Relaxed structures from a DFT study of Mg on Zn's site next to interstitial F in InGaZnO4 (P2/m)

They can include metastable forms and reference structures, such as a clean host or a free molecule. Learned potentials proposed many of the starting structures, and made any amorphous part.

A periodic cell (FGa24In24MgO96Zn23, charge -1), relaxed in HSE06:
169
Lattice="-9.4983 3.2922 -8.6329 -2.0037 -9.8765 8.6329 -7.7547 6.5843 8.6329" pbc="T T T"
O -11.451 4.948 -5.452
O -8.598 3.307 -5.36
In -10.491 0.005 -4.361
In -7.625 1.648 -4.383
In -10.493 3.289 -4.362
O -6.66 0.008 -3.347
O -12.383 3.275 -3.336
O -9.545 -1.63 -3.218
O -9.541 1.648 -3.227
Zn -6.721 0.022 -1.359
Ga -9.546 -1.611 -1.271
Zn -12.434 -0.007 -1.347
Ga -9.543 1.657 -1.282
Zn -12.409 3.257 -1.349
Zn -6.7 3.296 -1.346
Ga -9.548 4.938 -1.257
Zn -12.465 6.585 -1.309
Ga -3.812 1.645 -1.249
Ga -15.387 8.227 -1.234
O -10.458 0.023 -1.06
O -10.445 3.289 -1.055
O -10.453 -3.241 -1.05
O -4.762 0.02 -1.04
O -7.713 -1.627 -0.941
O -13.447 1.631 -0.929
O -7.717 1.659 -0.937
O -13.407 4.886 -0.919
O -9.538 -1.612 0.937
O -3.799 1.649 0.927
O -9.539 1.652 0.947
O -9.535 4.935 0.935
O -15.319 8.233 0.933
O -9.507 -4.846 1.034
O -12.535 -3.287 1.043
O -3.873 -1.638 1.045
O -1.049 0.012 1.025
O -15.237 4.843 1.021
O -12.541 6.575 1.034
O -6.794 -3.266 1.064
O -12.53 -0.012 1.05
O -6.811 0.013 1.056
O -12.509 3.259 1.063
O -6.799 3.297 1.055
Ga -13.447 -1.65 1.248
Ga -2.002 -1.636 1.185
Zn -10.541 -6.528 1.252
Ga -7.685 -4.913 1.267
Zn -4.827 -3.301 1.336
Zn -10.56 -3.246 1.344
Ga -7.705 -1.632 1.265
Zn -10.558 0.017 1.337
Zn -4.84 0.02 1.336
Ga -13.439 1.631 1.251
Ga -7.707 1.654 1.271
Ga -13.413 4.908 1.256
Zn -16.276 6.526 1.251
Zn -10.544 3.293 1.351
O -7.669 -4.935 3.215
O -1.941 -1.651 3.155
O -13.451 -1.647 3.198
O -7.703 -1.648 3.21
O -13.45 1.637 3.196
O -7.69 1.643 3.208
O -13.417 4.934 3.199
O -7.701 4.935 3.235
O -13.445 8.233 3.161
O -10.614 -3.269 3.334
O -4.861 -3.314 3.327
O -10.609 -0.003 3.329
O -4.862 0.007 3.325
O -16.358 3.278 3.306
O -10.6 3.305 3.332
O -4.864 3.279 3.321
O -16.353 6.576 3.262
O -10.602 6.566 3.312
In -6.753 -6.589 4.313
In -9.626 -4.939 4.288
In -3.87 -4.938 4.309
In -12.506 -3.295 4.333
In -6.748 -3.297 4.341
In -15.371 -1.651 4.314
In -3.867 -1.651 4.271
In -9.628 -1.648 4.341
In -12.508 -0.002 4.335
In -6.752 -0.006 4.329
In -15.377 1.643 4.314
In -9.634 1.633 4.323
In -3.873 1.642 4.317
In -12.498 3.29 4.318
In -15.373 4.94 4.266
In -12.501 6.589 4.299
In -6.758 3.29 4.38
In -9.615 4.934 4.386
O -8.662 -6.593 5.298
O -2.893 -6.568 5.307
O -14.397 -3.304 5.331
O -8.654 -3.304 5.328
O -2.885 -3.289 5.3
O -14.404 0.004 5.331
O -8.648 -0.019 5.339
O -8.69 3.206 5.335
O -14.409 3.304 5.303
O -5.816 -8.228 5.436
O -11.553 -4.947 5.429
O -5.787 -1.661 5.443
O -5.783 1.617 5.449
O -17.296 1.673 5.432
O -11.577 4.946 5.447
O -5.793 -4.955 5.45
O -11.561 -1.644 5.458
O -11.575 1.643 5.453
F -7.737 4.919 6.797
Zn -2.936 -6.583 7.296
Zn -8.7 -3.301 7.316
Zn -14.475 -0.002 7.321
Zn -8.695 0.01 7.326
Zn -14.452 3.317 7.291
Zn -8.687 6.593 7.345
Ga -5.802 -4.955 7.39
Ga -5.79 -1.683 7.387
Ga -11.563 -1.649 7.402
Ga -11.559 1.649 7.397
Ga -5.74 1.555 7.391
Ga -17.262 1.731 7.373
Mg -8.657 3.345 7.379
Ga -11.648 4.95 7.379
O -6.729 -6.588 7.587
O -12.468 -3.3 7.589
O -6.717 -3.315 7.585
O -6.7 -0.052 7.598
O -12.476 -0.003 7.601
O -12.499 3.288 7.597
O -3.976 -8.208 7.7
O -9.717 -4.944 7.693
O -3.958 -4.936 7.701
O -9.717 -1.652 7.709
O -15.494 -1.649 7.722
O -18.107 0.162 7.713
O -15.438 1.684 7.712
O -9.717 1.66 7.693
O -6.594 3.12 7.715
O -9.892 4.949 7.797
O -5.791 -4.954 9.566
O -11.548 -1.652 9.567
O -5.779 -1.689 9.564
O -11.55 1.649 9.554
O -8.791 3.302 9.604
O -8.797 -3.306 9.677
O -14.554 0.014 9.67
O -8.788 -0.002 9.655
Ga -15.475 -1.646 9.832
Ga -9.698 1.657 9.839
Ga -3.956 -8.225 9.864
Ga -9.708 -4.942 9.915
Ga -9.701 -1.649 9.874
Zn -12.574 0.001 9.937
Zn -6.825 -6.591 9.972
Zn -12.568 -3.302 9.964
Zn -6.817 -3.314 9.969
Zn -6.807 -0.046 9.954
O -9.689 -1.641 11.809
O -9.7 1.652 11.79
O -6.863 -3.288 11.948
O -12.608 0.003 11.931
In -11.636 -1.633 12.917
In -8.755 0.008 12.927
In -8.756 -3.294 12.993
O -10.687 -3.206 13.936
O -7.714 -4.938 14.061

A periodic cell (FGa24In24MgO96Zn23, charge -1), relaxed in DD-r2SCAN (24.7% exact exchange):
169
Lattice="-9.4467 3.2725 -8.5453 -1.9887 -9.8174 8.5453 -7.7065 6.545 8.5453" pbc="T T T"
O -11.389 4.918 -5.396
O -8.554 3.288 -5.304
In -10.436 0.005 -4.31
In -7.586 1.638 -4.333
In -10.437 3.271 -4.312
O -6.626 0.008 -3.304
O -12.316 3.256 -3.294
O -9.495 -1.62 -3.176
O -9.491 1.639 -3.185
Zn -12.365 -0.007 -1.319
Zn -6.684 0.022 -1.332
Ga -9.494 1.648 -1.255
Zn -12.339 3.237 -1.322
Zn -6.663 3.279 -1.319
Zn -12.396 6.548 -1.287
Ga -9.496 -1.601 -1.246
Ga -3.794 1.634 -1.227
Ga -9.498 4.911 -1.233
Ga -15.305 8.177 -1.215
O -10.397 -3.221 -1.03
O -10.401 0.025 -1.04
O -4.738 0.021 -1.02
O -10.388 3.272 -1.036
O -7.673 -1.618 -0.927
O -13.375 1.622 -0.917
O -7.677 1.65 -0.922
O -13.333 4.858 -0.906
O -9.484 -1.601 0.93
O -9.486 1.644 0.94
O -3.777 1.639 0.923
O -9.481 4.909 0.928
O -15.236 8.184 0.929
O -9.453 -4.816 1.023
O -12.466 -3.268 1.031
O -3.851 -1.628 1.035
O -12.462 -0.011 1.037
O -6.775 0.014 1.044
O -1.045 0.01 1.016
O -6.763 3.28 1.042
O -15.15 4.813 1.013
O -12.473 6.538 1.025
O -6.756 -3.247 1.052
O -12.44 3.24 1.051
Zn -10.484 -6.488 1.24
Ga -13.371 -1.64 1.231
Ga -7.661 -1.622 1.247
Ga -1.99 -1.627 1.175
Ga -13.363 1.622 1.235
Ga -13.335 4.879 1.24
Zn -16.187 6.485 1.239
Ga -7.64 -4.885 1.251
Zn -4.803 -3.283 1.317
Zn -10.505 -3.226 1.323
Zn -10.502 0.018 1.316
Zn -4.816 0.021 1.317
Ga -7.662 1.646 1.253
Zn -10.487 3.276 1.331
O -1.932 -1.641 3.126
O -13.369 8.184 3.131
O -7.627 -4.906 3.182
O -13.374 -1.637 3.164
O -7.66 -1.638 3.176
O -13.373 1.628 3.163
O -7.646 1.635 3.174
O -13.341 4.905 3.167
O -7.658 4.907 3.205
O -16.261 6.536 3.232
O -4.834 -3.293 3.293
O -10.554 -3.25 3.298
O -10.55 -0.003 3.291
O -4.835 0.007 3.289
O -16.265 3.259 3.273
O -10.54 3.288 3.297
O -4.839 3.259 3.286
O -10.542 6.526 3.28
In -9.571 -4.908 4.248
In -3.847 -1.64 4.232
In -15.285 4.91 4.227
In -6.716 -6.55 4.273
In -3.85 -4.908 4.27
In -12.435 -3.276 4.291
In -6.711 -3.277 4.299
In -15.284 -1.641 4.27
In -9.574 -1.638 4.298
In -12.437 -0.002 4.293
In -6.715 -0.005 4.287
In -15.29 1.634 4.273
In -9.58 1.623 4.278
In -3.852 1.633 4.275
In -12.427 3.27 4.278
In -6.72 3.27 4.342
In -12.431 6.55 4.26
In -9.561 4.906 4.35
O -8.614 -6.553 5.253
O -2.878 -6.529 5.261
O -14.316 -3.283 5.283
O -8.606 -3.284 5.28
O -2.871 -3.269 5.255
O -14.321 0.003 5.283
O -8.599 -0.018 5.288
O -8.641 3.185 5.286
O -14.326 3.284 5.257
O -5.784 -8.179 5.387
O -11.488 -4.917 5.381
O -5.762 -4.925 5.401
O -5.755 -1.651 5.394
O -11.495 -1.634 5.408
O -11.508 1.632 5.402
O -5.749 1.605 5.399
O -17.196 1.665 5.385
O -11.514 4.917 5.399
F -7.691 4.89 6.731
Zn -2.918 -6.546 7.235
Zn -14.367 3.297 7.23
Ga -5.771 -4.926 7.325
Zn -8.649 -3.28 7.254
Ga -5.76 -1.674 7.321
Ga -11.498 -1.638 7.335
Zn -14.391 -0.004 7.257
Zn -8.643 0.011 7.26
Ga -5.708 1.543 7.326
Ga -11.493 1.638 7.33
Ga -17.163 1.723 7.311
Mg -8.605 3.326 7.309
Ga -11.584 4.919 7.317
Zn -8.634 6.55 7.28
O -6.69 -6.549 7.518
O -12.398 -3.277 7.518
O -6.679 -3.295 7.515
O -6.664 -0.052 7.528
O -12.405 -0.003 7.53
O -12.426 3.266 7.528
O -3.954 -8.162 7.626
O -9.662 -4.912 7.618
O -3.938 -4.908 7.626
O -15.41 -1.639 7.646
O -9.663 -1.64 7.633
O -18.001 0.16 7.636
O -15.349 1.673 7.638
O -9.661 1.65 7.619
O -6.555 3.101 7.637
O -9.834 4.919 7.716
O -5.756 -4.924 9.474
O -5.744 -1.679 9.471
O -11.479 -1.641 9.476
O -11.48 1.637 9.463
O -8.738 3.284 9.513
O -8.747 -3.284 9.578
O -14.47 0.011 9.573
O -8.738 -0.001 9.56
Ga -15.386 -1.636 9.732
Ga -9.639 1.648 9.739
Ga -3.93 -8.177 9.761
Ga -9.65 -4.91 9.814
Ga -9.643 -1.638 9.773
Zn -12.503 0.001 9.833
Zn -6.77 -0.047 9.849
Zn -6.787 -6.552 9.865
Zn -12.498 -3.28 9.859
Zn -6.781 -3.294 9.863
O -9.63 -1.632 11.692
O -9.642 1.643 11.674
O -6.824 -3.268 11.826
O -12.535 0.005 11.81
In -11.568 -1.622 12.788
In -8.702 0.008 12.802
In -8.703 -3.273 12.871
O -10.624 -3.184 13.804
O -7.666 -4.909 13.924

A periodic cell (FGa24In24MgO96Zn23, charge -1), relaxed in r2SCAN:
169
Lattice="-9.5138 3.2959 -8.5977 -2.0024 -9.8877 8.5977 -7.7605 6.5918 8.5977" pbc="T T T"
O -11.47 4.953 -5.432
O -8.614 3.312 -5.346
In -7.64 1.65 -4.36
In -10.509 0.005 -4.336
In -10.511 3.294 -4.338
O -6.675 0.009 -3.318
O -12.403 3.279 -3.307
O -9.56 -1.631 -3.193
O -9.557 1.65 -3.202
Zn -12.453 -0.007 -1.325
Zn -6.733 0.022 -1.338
Ga -9.562 1.66 -1.258
Zn -12.426 3.26 -1.327
Zn -6.711 3.302 -1.324
Zn -12.483 6.595 -1.292
Ga -9.564 -1.612 -1.249
Ga -3.823 1.647 -1.231
Ga -9.566 4.946 -1.236
Ga -15.412 8.236 -1.218
O -10.477 -3.243 -1.032
O -10.48 0.025 -1.042
O -4.778 0.022 -1.022
O -10.467 3.295 -1.037
O -7.724 -1.629 -0.929
O -13.467 1.634 -0.92
O -7.728 1.662 -0.925
O -13.423 4.893 -0.91
O -9.554 -1.612 0.932
O -9.556 1.656 0.942
O -3.807 1.651 0.925
O -9.551 4.943 0.931
O -15.347 8.242 0.93
O -9.521 -4.847 1.026
O -12.547 -3.292 1.032
O -3.884 -1.64 1.036
O -12.543 -0.012 1.038
O -6.817 0.013 1.045
O -1.047 0.009 1.016
O -6.805 3.303 1.044
O -15.258 4.844 1.015
O -12.556 6.585 1.025
O -6.799 -3.269 1.055
O -12.521 3.263 1.052
Zn -10.556 -6.532 1.244
Ga -13.463 -1.652 1.234
Ga -2.006 -1.638 1.18
Ga -13.456 1.633 1.239
Ga -13.427 4.913 1.245
Zn -16.299 6.529 1.244
Ga -7.693 -4.919 1.255
Zn -4.836 -3.307 1.323
Zn -10.578 -3.247 1.329
Ga -7.714 -1.634 1.251
Zn -10.575 0.019 1.321
Zn -4.85 0.022 1.323
Ga -7.715 1.657 1.256
Zn -10.56 3.299 1.337
O -1.947 -1.652 3.142
O -13.465 8.242 3.147
O -7.681 -4.941 3.2
O -13.468 -1.649 3.18
O -7.715 -1.65 3.194
O -13.468 1.639 3.18
O -7.7 1.646 3.191
O -13.436 4.94 3.184
O -7.713 4.942 3.221
O -16.376 6.583 3.242
O -10.628 -3.272 3.312
O -4.868 -3.317 3.306
O -10.624 -0.004 3.305
O -4.869 0.007 3.303
O -16.38 3.282 3.286
O -10.615 3.311 3.311
O -4.873 3.282 3.299
O -10.617 6.572 3.293
In -6.764 -6.597 4.3
In -9.639 -4.943 4.274
In -3.877 -4.943 4.297
In -12.522 -3.299 4.318
In -6.758 -3.3 4.327
In -15.39 -1.653 4.295
In -3.874 -1.652 4.259
In -9.641 -1.649 4.326
In -12.525 -0.002 4.319
In -6.762 -0.005 4.314
In -15.398 1.645 4.3
In -9.647 1.634 4.303
In -3.88 1.644 4.302
In -12.515 3.294 4.305
In -15.393 4.945 4.253
In -12.519 6.596 4.287
In -6.768 3.293 4.367
In -9.629 4.941 4.377
O -8.676 -6.6 5.292
O -2.899 -6.576 5.3
O -14.417 -3.306 5.322
O -8.667 -3.308 5.32
O -2.891 -3.292 5.294
O -14.423 0.003 5.322
O -8.66 -0.018 5.328
O -8.703 3.207 5.324
O -14.428 3.308 5.296
O -5.824 -8.237 5.423
O -11.567 -4.953 5.417
O -5.801 -4.961 5.438
O -5.794 -1.663 5.43
O -11.576 -1.646 5.445
O -11.588 1.643 5.438
O -5.789 1.617 5.436
O -17.317 1.677 5.422
O -11.596 4.952 5.436
F -7.746 4.927 6.776
Zn -2.939 -6.592 7.281
Zn -8.711 -3.304 7.302
Zn -14.493 -0.004 7.304
Zn -8.706 0.01 7.308
Zn -14.469 3.32 7.277
Zn -8.696 6.602 7.327
Ga -5.812 -4.961 7.374
Ga -11.58 -1.65 7.385
Ga -5.801 -1.686 7.371
Ga -11.575 1.649 7.378
Ga -5.747 1.553 7.377
Ga -17.284 1.737 7.362
Mg -8.666 3.348 7.357
Ga -11.669 4.955 7.369
O -6.743 -6.596 7.57
O -12.49 -3.302 7.57
O -6.731 -3.319 7.567
O -6.716 -0.053 7.579
O -12.498 -0.003 7.582
O -12.52 3.288 7.58
O -3.979 -8.218 7.675
O -9.727 -4.948 7.669
O -3.962 -4.942 7.676
O -15.514 -1.651 7.694
O -9.728 -1.653 7.683
O -18.133 0.165 7.688
O -15.453 1.684 7.687
O -9.727 1.662 7.667
O -6.607 3.12 7.688
O -9.903 4.954 7.76
O -5.799 -4.96 9.529
O -11.563 -1.654 9.532
O -5.787 -1.692 9.526
O -11.564 1.649 9.52
O -8.802 -3.308 9.632
O -14.568 0.012 9.627
O -8.794 -0.001 9.612
O -8.795 3.309 9.565
Ga -3.956 -8.236 9.818
Ga -15.494 -1.648 9.789
Ga -9.709 -1.65 9.829
Ga -9.705 1.661 9.796
Zn -6.834 -6.599 9.923
Ga -9.717 -4.946 9.868
Zn -12.586 -3.304 9.916
Zn -6.827 -3.318 9.921
Zn -12.591 0.001 9.89
Zn -6.817 -0.049 9.906
O -9.71 1.655 11.743
O -9.698 -1.643 11.761
O -6.871 -3.291 11.892
O -12.623 0.005 11.875
In -8.764 -3.296 12.949
In -11.649 -1.633 12.864
In -8.763 0.008 12.881
O -10.699 -3.205 13.895
O -7.718 -4.944 14.013
